Relaxed surfaces of Hf3GeN (Cmcm)

Miller indices refer to the conventional cell with roughly a = 3.4 Å, b = 11.0 Å, c = 8.6 Å. A slab's termination, or an adsorbate's site, needn't be the most stable one. Unless it was free, the lattice is the bulk crystal's, which may come from another functional.

A (023) slab (20 Ge, 60 Hf and 20 N atoms), relaxed in r2SCAN:
100
Lattice="6.8722 0 0 1.718 18.6022 0 0 0 27.6095" pbc="T T F"
N 1.718 16.841 7.803
Ge 3.486 13.266 8.153
Ge 6.822 13.266 8.154
Hf 1.719 4.428 8.537
Hf 5.153 4.432 8.539
Hf 3.357 17.746 8.516
Hf 6.952 17.746 8.516
Hf 5.155 8.35 8.676
Hf 1.718 8.362 8.678
N 3.437 9.727 8.669
N 6.871 9.728 8.669
Hf 3.437 1.898 8.942
Hf 6.872 1.888 8.968
Hf 1.718 11.295 8.983
Hf 5.153 11.268 9
Hf 1.718 15.115 9
Hf 5.154 15.183 9.13
Ge 3.434 6.327 9.401
Ge 6.874 6.325 9.398
N 1.711 2.953 10.032
N 5.161 2.954 10.032
Ge 5.154 18.154 10.621
Ge 1.718 18.208 10.709
Hf 3.435 9.397 10.967
Hf 6.873 9.4 10.967
Hf 3.431 13.226 11.009
Hf 6.878 13.226 11.009
Hf 3.436 4.049 11.095
Hf 6.872 4.053 11.108
N 1.718 14.717 11.232
N 5.154 14.728 11.247
Hf 1.717 6.772 11.505
Hf 5.156 6.772 11.504
Hf 3.417 16.208 11.534
Hf 6.892 16.208 11.534
Hf 1.732 1.445 11.62
Hf 5.14 1.445 11.62
Ge 1.718 11.269 11.876
Ge 5.154 11.271 11.882
N 3.435 7.868 12.55
N 6.873 7.867 12.549
Ge 1.721 4.47 13.226
Ge 5.15 4.469 13.226
Hf 1.718 14.28 13.445
Hf 5.154 14.289 13.439
Hf 1.718 18.136 13.538
Hf 5.154 18.131 13.531
Hf 1.717 8.959 13.609
Hf 5.155 8.959 13.607
N 1.718 1.013 13.805
N 5.154 1.013 13.805
Hf 3.437 11.669 14.001
Hf 6.871 11.669 14.002
Hf 3.436 2.492 14.072
Hf 6.872 2.497 14.078
Hf 3.436 6.348 14.165
Hf 6.872 6.339 14.17
Ge 3.433 16.158 14.383
Ge 6.876 16.159 14.384
N 1.719 12.76 15.06
N 5.154 12.761 15.06
Ge 3.436 9.359 15.734
Ge 6.873 9.357 15.728
Hf 1.704 0.581 15.99
Hf 5.168 0.58 15.99
Hf 1.738 4.42 16.075
Hf 5.134 4.42 16.075
Hf 3.437 13.856 16.105
Hf 6.871 13.856 16.106
N 3.436 5.911 16.378
N 6.872 5.9 16.362
Hf 1.718 16.579 16.514
Hf 5.154 16.575 16.502
Hf 1.723 7.402 16.6
Hf 5.149 7.402 16.6
Hf 1.719 11.231 16.642
Hf 5.153 11.228 16.642
Ge 3.436 2.42 16.901
Ge 6.872 2.474 16.989
N 3.443 17.675 17.578
N 6.865 17.674 17.578
Ge 1.72 14.301 18.209
Ge 5.152 14.303 18.212
Hf 6.872 5.445 18.48
Hf 3.437 0.137 18.641
Hf 3.436 5.513 18.61
Hf 3.436 9.333 18.627
Hf 6.873 9.36 18.61
Hf 6.871 0.127 18.667
N 1.717 10.901 18.941
N 5.155 10.899 18.94
Hf 3.436 12.266 18.931
Hf 6.871 12.278 18.933
Hf 1.797 2.882 19.094
Hf 5.075 2.882 19.094
Hf 3.435 16.2 19.073
Hf 6.873 16.196 19.071
Ge 1.668 7.362 19.457
Ge 5.204 7.362 19.456
N 3.436 3.787 19.806

A (011) slab (8 Ge, 24 Hf and 8 N atoms), relaxed in r2SCAN:
40
Lattice="3.4361 0 0 0 13.9287 0 0 0 27.7114" pbc="T T F"
Hf 1.718 10.544 7.626
Hf 0 13.044 7.612
Hf 0 2.997 8.452
N 1.718 4.365 8.691
Ge 1.718 0.859 8.756
Ge 1.718 7.958 8.755
N 0 11.294 8.835
Hf 0 5.815 9.286
Hf 1.718 12.24 10.063
Hf 0 9.571 10.17
Hf 0 0.92 10.917
Hf 1.718 3.604 10.885
Hf 1.718 7.313 11.619
N 1.718 1.802 12.143
Ge 0 5.247 12.15
N 0 8.716 12.197
Ge 0 12.243 12.222
Hf 1.718 10.149 12.722
Hf 0 2.656 13.41
Hf 1.718 0.009 13.468
Hf 0 7.893 14.243
Hf 1.718 5.246 14.302
Hf 0 11.682 14.99
Ge 1.718 9.587 15.489
N 1.718 13.114 15.514
Ge 1.718 2.655 15.561
N 0 6.1 15.568
Hf 0 0.589 16.092
Hf 0 4.298 16.826
Hf 1.718 6.981 16.794
Hf 1.718 12.259 17.542
Hf 0 9.59 17.648
Hf 1.718 2.087 18.425
N 1.718 10.537 18.876
N 0 3.537 19.021
Ge 0 7.043 18.955
Ge 0 13.872 18.956
Hf 1.718 4.905 19.26
Hf 1.718 8.786 20.099
Hf 0 11.287 20.086

A (133) slab (12 Ge, 36 Hf and 12 N atoms), relaxed in r2SCAN with the first 25 atoms held:
60
Lattice="7.548 0 0 -0.509 11.3619 0 0 0 26.5807" pbc="T T F"
Hf 2.801 9.345 11.259
Ge 2.047 3.51 11.434
N 0 6.37 11.411
Ge 5.501 9.231 11.388
Hf 4.747 3.396 11.562
Hf 5.32 6.531 11.913
Hf 0.119 10.702 12.252
Hf 5.083 0.375 12.449
N 2.346 11.219 12.351
Hf -0.119 4.546 12.788
Hf 0.455 7.681 13.139
Ge 7.249 1.846 13.313
N 5.202 4.707 13.29
Ge 3.155 7.567 13.267
Hf 2.4 1.732 13.442
Hf 2.974 4.867 13.792
Hf 5.32 9.038 14.132
N 0 9.556 14.23
Hf 2.228 10.073 14.329
Hf 5.083 2.882 14.668
Hf 5.657 6.017 15.019
Ge 0.808 5.903 15.147
Ge 4.902 0.182 15.193
N 2.855 3.043 15.17
Hf 0.054 0.068 15.321
Ge 3.193 1.417 7.471
Hf 0.547 1.341 7.754
N 4.396 9.508 7.97
Hf 2.47 9.943 8.236
Hf 5.312 2.611 8.6
N -0.064 3.173 8.571
Hf 2.119 3.646 8.792
Hf 4.479 7.848 9.114
Ge 4.431 5.113 9.313
Hf 5.155 10.971 9.26
N 2.341 8.112 9.452
Ge 0.305 10.854 9.576
Hf 7.062 5.001 9.747
Hf 0.187 8.127 10.069
Hf 2.958 1.018 10.33
N 5.184 1.489 10.471
Hf 7.419 1.981 10.631
Hf 2.274 6.2 10.79
Hf 0.584 3.215 15.804
Hf 2.985 7.448 15.955
N 5.226 7.935 16.101
Hf -0.08 8.393 16.226
Hf 2.679 1.289 16.53
Hf 3.338 4.432 16.833
Ge 2.033 9.938 17.005
N 0.511 1.328 17.135
Hf 4.752 9.803 17.214
Ge 5.968 4.298 17.277
Hf 5.938 1.588 17.435
Hf 0.731 5.8 17.799
N 2.92 6.26 18.012
Hf 5.108 6.818 17.984
Hf -0.137 10.815 18.279
Hf 2.325 8.097 18.827
Ge -0.33 8.063 19.099

A (132) slab (10 Ge, 30 Hf and 10 N atoms), relaxed in r2SCAN:
50
Lattice="7.548 0 0 -2.8553 9.8785 0 0 0 25.0768" pbc="T T F"
Ge 3.237 1.746 7.474
Hf 0.586 1.605 7.73
Hf 4.297 8.361 7.881
N -0.034 3.642 8.185
Hf 5.353 3.13 8.344
Hf 2.119 4.146 8.312
N 2.327 8.582 8.39
Ge 4.44 5.735 8.562
Hf 0.228 8.916 8.623
Hf -0.475 5.664 9
Hf 5.679 0.371 9.67
Ge 0.874 0.179 9.856
Hf 2.246 7.02 9.872
Hf 2.959 1.884 10.324
N 0.021 7.324 10.323
N 5.181 2.417 10.403
Hf -0.112 2.872 10.443
Hf 5.322 7.538 10.773
Ge 2.048 4.502 10.953
Hf 4.758 4.469 11.092
Hf 0.449 8.946 11.801
Ge 3.163 8.836 11.949
Hf -0.119 5.81 12.1
N 2.855 1.112 12.538
Hf 5.069 1.637 12.52
N 5.202 6.051 12.538
Hf 0.642 0.587 12.556
Hf 2.974 6.292 12.976
Ge -0.308 3.266 13.128
Hf 2.407 3.156 13.276
Hf -1.903 7.633 13.985
Ge 0.808 7.6 14.124
Hf 5.082 4.564 14.303
Hf 2.967 9.23 14.633
N -2.326 9.685 14.674
Hf 2.751 0.34 14.753
N 2.835 4.778 14.754
Ge 4.836 2.045 15.221
Hf 0.609 5.082 15.204
Hf 0.032 1.853 15.406
Hf 3.33 6.438 16.077
Hf 2.627 3.187 16.454
Ge -1.585 6.368 16.515
N 0.528 3.52 16.687
Hf -2.498 8.972 16.733
Hf 0.737 7.957 16.765
N 2.889 8.461 16.892
Hf 6.106 3.741 17.196
Hf 5.124 0.619 17.347
Ge 2.474 0.478 17.603

A (113) slab (20 Ge, 60 Hf and 20 N atoms), relaxed in r2SCAN:
100
Lattice="5.7757 0 0 0.3569 26.0182 0 0 0 25.7269" pbc="T T F"
N 0.359 25.731 7.922
Hf 1.381 9.3 8.054
Ge 1.634 21.463 8.103
Hf 4.359 22.201 8.125
Hf 2.666 6.353 8.23
Hf 5.66 19.289 8.217
Ge 4.536 8.54 8.303
Ge 3.18 2.191 8.405
Ge 0.484 15.086 8.422
Hf 1.276 24.093 8.636
Hf 3.93 11.122 8.65
Hf 1.152 12.339 8.679
Hf 4.306 25.383 8.666
N 0.998 5.275 8.773
N 3.988 18.225 8.793
Hf 0.681 1.239 9.133
Hf 4.957 4.135 9.095
Hf 2.2 17.103 9.113
Hf 3.665 14.215 9.192
N 2.038 10.51 9.7
N 5.14 23.534 9.677
Hf 0.355 6.932 10.001
Hf 3.392 19.944 9.999
Hf 1.926 3.971 10.203
Hf 4.97 16.93 10.203
N 5.8 2.79 10.662
Ge 3.702 6.04 10.704
Hf 2.914 8.67 10.69
Ge 5.146 12.584 10.723
N 3.056 15.77 10.665
Ge 0.965 19.018 10.692
Hf 5.98 21.659 10.689
Ge 2.424 25.595 10.716
Hf 5.895 9.928 10.775
Hf 3.219 22.925 10.817
Hf 3.921 1.6 11.097
Hf 1.169 14.595 11.151
Hf 2.636 11.781 11.385
Hf 5.716 24.754 11.453
N 1.018 8.055 11.803
N 4.086 21.037 11.811
Hf 5.202 4.334 12.185
Hf 2.478 17.314 12.206
Hf 0.85 1.525 12.381
Hf 3.914 14.518 12.371
Ge 2.678 3.562 12.813
Hf 1.895 6.219 12.821
Ge 5.738 16.544 12.836
Hf 4.956 19.201 12.824
N 4.754 0.3 12.863
Hf 4.908 7.417 12.903
Ge 4.126 10.074 12.891
N 2.044 13.309 12.863
Hf 2.194 20.399 12.906
Ge 1.41 23.056 12.914
Hf 3.238 25.093 13.346
Hf 0.174 12.1 13.356
Hf 1.61 9.305 13.521
Hf 4.662 22.284 13.542
N 5.778 5.581 13.916
N 3.07 18.564 13.924
Hf 4.148 1.865 14.273
Hf 1.452 14.837 14.342
Hf 2.919 12.024 14.576
Hf 5.943 25.018 14.63
Hf 0.869 3.693 14.91
Ge 1.664 1.023 15.011
Hf 3.885 4.96 15.038
Ge 3.123 7.6 15.035
Ge 4.718 14.035 15.004
Hf 3.969 16.69 14.952
Hf 1.174 17.948 15.037
Ge 0.386 20.579 15.023
N 1.032 10.849 15.062
N 4.064 23.829 15.065
Hf 4.894 9.688 15.524
Hf 2.163 22.647 15.524
Hf 0.696 6.675 15.728
Hf 3.733 19.686 15.726
N 4.724 3.084 16.05
N 2.05 16.109 16.027
Hf 0.423 12.403 16.535
Hf 1.889 9.516 16.614
Hf 4.907 22.484 16.632
Hf 3.408 25.379 16.594
N 5.876 8.393 16.934
Hf 2.936 14.279 17.048
N 3.09 21.344 16.954
Hf 5.558 1.235 17.061
Hf 2.812 2.526 17.091
Hf 5.934 15.496 17.077
Ge 3.604 11.533 17.305
Ge 0.908 24.428 17.322
Ge 5.328 18.079 17.424
Hf 4.204 7.329 17.51
Hf 1.422 20.266 17.497
Hf 5.505 4.417 17.602
Ge 2.454 5.155 17.624
Hf 2.708 17.318 17.673
N 3.729 0.888 17.805

A (112) slab (16 Ge, 48 Hf and 16 N atoms), relaxed in r2SCAN:
80
Lattice="10.9364 0 0 -2.1591 11.3478 0 0 0 25.391" pbc="T T F"
N 3.227 0.947 7.879
N 7.508 6.327 7.945
Ge -0.503 3.559 7.954
Ge -1.493 9.436 7.986
Hf 1.837 2.338 8.279
Hf 0.7 7.98 8.328
Hf 4.973 1.619 8.654
Hf 8.017 2.394 8.797
Hf 9.318 5.956 8.824
Hf 3.815 7.095 8.764
Hf 6.974 8.084 8.769
Hf 10.354 0.341 8.959
Hf 6.318 5.073 8.968
Hf 5.163 10.834 8.994
Ge 3.81 4.076 9.117
Ge 2.835 9.529 9.258
Hf 0.404 10.983 9.332
Hf 1.343 5.309 9.423
N 6.627 1.248 10.148
N 1.147 1.291 10.07
N 5.544 6.892 10.106
N 0.01 6.976 10.118
Ge 8.298 4.316 10.739
Hf -1.389 8.593 10.73
Hf -0.266 2.95 10.773
Ge 7.207 9.996 10.767
Hf 1.747 7.87 11.245
Hf 2.846 2.225 11.265
Hf 5.891 3.015 11.337
Hf 4.792 8.72 11.306
Hf 5.196 0.085 11.444
Hf 4.111 5.757 11.496
Hf 8.274 0.966 11.593
Hf 7.157 6.618 11.603
Hf 0.424 0.287 11.979
Ge 1.716 4.558 12.016
Hf -0.684 5.94 11.976
Ge 0.645 10.225 12.012
N 4.461 1.891 12.698
N 9.937 1.892 12.703
N 3.377 7.561 12.693
N 8.838 7.559 12.688
Hf 8.522 3.512 13.415
Ge 6.122 4.893 13.375
Hf 7.414 9.164 13.412
Ge 5.034 10.574 13.379
Hf 0.682 2.834 13.788
Hf -0.436 8.486 13.798
Hf 3.727 3.695 13.895
Hf 2.643 9.367 13.947
Hf 3.047 0.731 14.085
Hf 6.092 1.582 14.146
Hf 1.948 6.436 14.054
Hf 4.992 7.226 14.126
Hf 8.104 6.501 14.618
Ge -1.528 10.804 14.624
Hf 9.227 0.858 14.661
Ge -0.46 5.136 14.652
N 1.212 8.204 15.243
N 7.829 2.475 15.273
N 2.295 2.559 15.285
N 6.691 8.16 15.321
Hf 6.495 4.142 15.968
Hf 5.275 9.817 16.059
Ge 2.845 11.27 16.133
Ge 4.029 5.376 16.274
Hf 1.52 4.378 16.423
Hf 8.42 9.11 16.432
Hf 0.516 9.965 16.398
Hf 0.865 1.368 16.622
Hf 4.024 2.357 16.627
Hf 9.457 3.496 16.567
Hf -0.178 7.057 16.594
Hf 2.865 7.833 16.737
Hf 7.138 1.472 17.063
Hf 6.002 7.114 17.113
Ge 9.332 0.016 17.405
N 0.331 3.125 17.446
Ge 8.341 5.893 17.437
N 4.611 8.505 17.512

A (001) slab (4 Ge, 12 Hf and 4 N atoms), relaxed in r2SCAN with the first 10 atoms held:
20
Lattice="3.4361 0 0 1.718 5.5143 0 0 0 30.3412" pbc="T T F"
Hf 1.718 1.444 11.754
N 0 0 12.207
Hf 3.436 4.071 12.66
Hf 3.436 0.623 14.334
Ge 1.718 2.712 14.334
Hf 3.436 4.071 16.008
N 0 0 16.46
Hf 1.718 1.444 16.913
Ge 3.436 2.802 18.587
Hf 1.718 4.891 18.587
Hf 3.436 4.027 7.612
N 1.718 5.434 7.857
Hf 1.718 1.383 8.343
Ge 3.436 2.741 10.053
Hf 1.718 4.863 10.097
Hf 1.718 1.441 20.25
N 3.436 0.016 20.699
Hf 3.436 4.053 21.192
Hf 3.436 0.644 22.718
Ge 1.718 2.756 22.917

A (023) slab (10 Ge, 30 Hf and 10 N atoms), relaxed in r2SCAN with the first 16 atoms held:
50
Lattice="3.4361 0 0 1.718 18.6022 0 0 0 26.9586" pbc="T T F"
N 1.718 12.766 11.893
Ge 3.436 9.381 12.544
Hf 1.718 0.594 12.808
Hf 1.718 4.426 12.896
Hf 3.436 13.842 12.956
N 3.436 5.917 13.154
Hf 1.718 7.408 13.411
Hf 1.718 16.593 13.352
Hf 1.718 11.239 13.499
Ge 3.436 2.452 13.764
N 3.436 17.67 14.415
Ge 1.718 14.285 15.066
Hf 3.436 5.498 15.33
Hf 3.436 9.33 15.418
Hf 3.436 0.144 15.478
N 1.718 10.82 15.676
Ge 1.718 18.24 7.527
Hf 3.436 4.096 7.891
Hf 3.436 9.301 7.872
Hf 3.436 13.284 8.032
N 1.718 14.657 8.023
Hf 1.718 6.729 8.319
Hf 3.436 16.222 8.336
Hf 1.718 1.519 8.483
Ge 1.718 11.22 8.716
N 3.436 7.837 9.365
Ge 1.718 4.429 9.992
Hf 1.718 14.315 10.322
Hf 1.718 8.936 10.423
Hf 1.718 18.146 10.371
N 1.718 1.042 10.614
Hf 3.436 11.673 10.829
Hf 3.436 2.515 10.941
Hf 3.436 6.317 10.959
Ge 3.436 16.185 11.231
Hf 1.718 2.88 15.874
Hf 3.436 12.317 15.924
Hf 3.436 16.138 15.996
Ge 1.718 7.346 16.241
N 3.436 3.991 16.928
Ge 1.718 0.603 17.572
Hf 1.718 10.414 17.919
Hf 1.718 14.265 17.947
Hf 1.718 4.999 18.025
N 3.436 15.817 18.292
Hf 1.718 17.18 18.291
Hf 3.436 2.493 18.432
Hf 3.436 7.851 18.473
Ge 3.436 12.311 18.782
N 1.718 8.733 19.112

A (131) slab (10 Ge, 30 Hf and 10 N atoms), relaxed in r2SCAN with the first 15 atoms held:
50
Lattice="7.548 0 0 2.3463 8.8702 0 0 0 26.6517" pbc="T T F"
Hf 2.974 2.859 11.242
Hf 4.747 5.53 11.305
Hf 7.429 7.091 11.929
N 5.202 7.449 12.315
Hf 2.974 7.808 12.702
Hf 3.31 0.499 13.325
Hf 5.083 3.17 13.389
Ge 6.01 0.45 13.49
N 2.855 2.659 13.519
Ge 7.249 4.868 13.548
Hf 0.628 2.148 13.649
Hf 2.4 4.819 13.713
Hf 5.083 6.381 14.336
N 2.855 6.739 14.723
Hf 8.176 7.097 15.11
N 7.149 0.199 7.809
Hf 5.2 0.38 8.037
Ge 3.079 2.081 8.304
Ge 4.447 6.206 8.547
Hf 7.968 1.906 8.575
N 7.461 4.041 8.711
Hf 2.109 4.584 8.669
Hf 5.3 3.53 8.928
Hf 7.04 6.143 9.036
Hf 2.235 7.743 9.386
N 7.499 8.144 9.872
Hf 5.307 8.529 10.291
Hf 5.656 1.19 10.985
Hf 7.431 3.843 11.049
Ge 0.819 1.14 11.075
N 5.19 3.348 11.125
Ge 2.038 5.572 11.136
Hf 3.284 8.648 15.758
N 8.063 1.964 15.924
Hf 2.731 2.453 15.86
Ge 4.865 4.178 15.94
Ge 6.001 8.622 15.908
Hf 5.82 1.465 15.996
Hf 7.559 4.12 16.088
Hf 2.751 5.654 16.795
N 8.113 6.039 17.128
Hf 5.858 6.433 17.513
Hf 8.549 8.02 18.027
Hf 7.941 1.782 18.136
N 5.768 1.268 18.329
Hf 3.591 0.749 18.385
Hf 5.346 3.405 18.422
Ge 3.621 7.895 18.481
Ge 2.631 3.295 18.704
Hf 7.99 4.902 18.959

A (012) slab (12 Ge, 36 Hf and 12 N atoms), relaxed in r2SCAN with the first 25 atoms held:
60
Lattice="3.4361 0 0 0 23.6409 0 0 0 27.0034" pbc="T T F"
Hf 0 20.763 11.342
Hf 0 13.925 11.469
N 1.718 3.614 11.566
N 1.718 15.434 11.566
Hf 0 16.944 11.663
Hf 0 10.105 11.79
Hf 0 4.798 12.508
Ge 1.718 12.055 12.542
Ge 0 0.318 12.574
Hf 1.718 7.575 12.608
Hf 1.718 2.267 13.326
Hf 1.718 19.069 13.453
N 0 8.759 13.55
N 0 20.579 13.55
Hf 1.718 22.089 13.647
Hf 1.718 15.25 13.774
Hf 1.718 9.943 14.492
Ge 0 17.2 14.526
Ge 1.718 5.463 14.558
Hf 0 12.72 14.592
Hf 0 7.412 15.31
Hf 0 0.573 15.438
N 1.718 2.083 15.535
N 1.718 13.904 15.535
Hf 0 3.593 15.631
N 1.718 5.147 7.532
Hf 0 3.717 7.672
Hf 0 6.606 7.793
Hf 0 23.393 7.939
Hf 0 18.206 8.519
Ge 1.718 1.747 8.575
Ge 0 13.72 8.634
Hf 1.718 20.877 8.662
Hf 1.718 8.827 9.441
Hf 1.718 15.677 9.377
N 0 10.281 9.515
N 0 22.094 9.582
Hf 1.718 11.823 9.661
Hf 1.718 4.989 9.861
Hf 1.718 23.3 10.511
Hf 0 2.415 10.63
Ge 0 6.963 10.571
Ge 1.718 18.78 10.571
Hf 0 20.352 15.764
Hf 0 15.106 16.498
Ge 1.718 22.302 16.456
Ge 0 10.677 16.554
Hf 1.718 17.828 16.566
Hf 1.718 12.661 17.219
Hf 1.718 5.763 17.439
Hf 1.718 8.707 17.469
N 0 19.014 17.523
N 0 7.35 17.622
Hf 1.718 1.903 17.813
Ge 0 3.896 18.468
Hf 1.718 20.124 18.496
Ge 1.718 15.551 18.58
Hf 0 23.041 18.624
Hf 0 17.605 19.13
N 1.718 0.347 19.167

A (021) slab (12 Ge, 36 Hf and 12 N atoms), relaxed in r2SCAN:
60
Lattice="3.4361 0 0 0 20.2767 0 0 0 28.8819" pbc="T T F"
N 0 16.57 7.741
Hf 0 14.611 8.174
Hf 1.718 4.566 8.264
Ge 0 9.835 8.549
Hf 1.718 17.219 8.687
Ge 1.718 20.07 8.654
Hf 0 1.911 8.923
Hf 0 7.019 8.931
Hf 1.718 11.983 8.891
N 1.718 3.07 9.819
N 0 13.13 9.776
Hf 1.718 9.133 10.639
Hf 0 19.353 10.713
Hf 1.718 14.337 10.767
Hf 0 4.168 10.871
Ge 1.718 6.307 10.934
Ge 0 16.504 10.936
Hf 1.718 1.576 11.501
Hf 0 11.686 11.462
N 0 9.55 12.098
N 1.718 19.7 12.151
Hf 0 7.415 12.743
Hf 1.718 17.574 12.774
Ge 1.718 12.822 13.222
Ge 0 2.668 13.293
Hf 0 14.974 13.449
Hf 1.718 4.819 13.489
Hf 1.718 9.963 13.55
Hf 0 20.111 13.611
N 0 5.998 14.441
N 1.718 16.137 14.441
Hf 1.718 2.034 15.332
Hf 0 12.163 15.271
Hf 1.718 7.178 15.393
Hf 0 17.3 15.432
Ge 0 9.329 15.589
Ge 1.718 19.451 15.659
Hf 0 4.582 16.139
Hf 1.718 14.7 16.108
N 1.718 12.574 16.731
N 0 2.447 16.784
Hf 0 0.311 17.42
Hf 1.718 10.421 17.381
Ge 1.718 5.69 17.948
Ge 0 15.77 17.946
Hf 0 7.829 18.011
Hf 1.718 17.937 18.115
Hf 1.718 2.864 18.243
Hf 0 12.921 18.169
N 1.718 8.927 19.063
N 0 19.144 19.106
Hf 1.718 0.014 19.991
Hf 0 4.978 19.95
Hf 0 10.086 19.959
Ge 1.718 12.203 20.228
Hf 1.718 15.054 20.195
Ge 0 2.161 20.332
Hf 1.718 7.431 20.617
Hf 0 17.662 20.708
N 0 15.704 21.141

A (025) slab (14 Ge, 42 Hf and 14 N atoms), relaxed in r2SCAN with the first 23 atoms held:
70
Lattice="3.4361 0 0 1.718 28.854 0 0 0 26.0069" pbc="T T F"
N 3.436 19.822 11.145
Hf 1.718 13.331 11.368
Ge 3.436 28.31 11.538
Hf 3.436 23.845 11.912
Hf 1.718 6.517 11.965
N 3.436 8.03 11.958
Hf 1.718 9.543 11.951
Hf 1.718 21.068 12.003
Ge 1.718 16.603 12.378
Hf 1.718 2.729 12.548
N 1.718 25.091 12.771
Hf 3.436 18.6 12.994
Ge 3.436 4.725 13.164
Hf 3.436 0.261 13.538
Hf 3.436 11.786 13.591
N 1.718 13.299 13.584
Hf 3.436 14.812 13.577
Hf 3.436 26.337 13.629
Ge 3.436 21.872 14.004
Hf 3.436 7.998 14.174
N 1.718 1.506 14.397
Hf 1.718 23.869 14.62
Ge 1.718 9.994 14.79
Ge 3.436 0.888 7.518
Hf 1.718 15.862 7.817
N 3.436 9.459 8.222
Ge 3.436 17.945 8.231
Hf 1.718 2.835 8.261
Hf 3.436 13.387 8.629
N 1.718 26.271 8.617
Hf 1.718 10.455 8.69
Hf 3.436 27.868 8.679
Hf 3.436 24.918 8.864
Ge 1.718 5.926 9.034
Hf 3.436 20.954 9.383
N 1.718 14.556 9.517
Hf 3.436 8 9.671
Ge 1.718 22.991 9.895
Hf 1.718 18.553 10.27
Hf 3.436 1.222 10.356
N 1.718 2.721 10.365
Hf 3.436 4.276 10.36
Hf 3.436 15.81 10.387
Ge 3.436 11.357 10.787
Hf 1.718 26.334 10.942
Hf 1.718 5.51 15.18
Hf 1.718 17.043 15.156
N 3.436 18.55 15.222
Hf 1.718 20.052 15.198
Hf 3.436 2.759 15.259
Ge 1.718 27.082 15.62
Hf 1.718 13.311 15.793
N 3.436 6.802 16.014
Hf 1.718 0.248 16.198
Ge 3.436 15.344 16.421
Hf 1.718 8.013 16.893
Hf 3.436 10.87 16.861
Hf 3.436 22.292 16.858
N 1.718 23.832 16.899
Hf 3.436 25.297 16.876
Ge 1.718 3.559 17.262
Hf 3.436 18.451 17.4
N 1.718 12.03 17.735
Hf 3.436 5.598 17.758
Ge 1.718 20.461 18.014
Hf 3.436 1.661 18.294
Hf 3.436 13.399 18.382
Hf 1.718 15.985 18.448
Hf 1.718 27.623 18.365
N 1.718 0.242 18.531
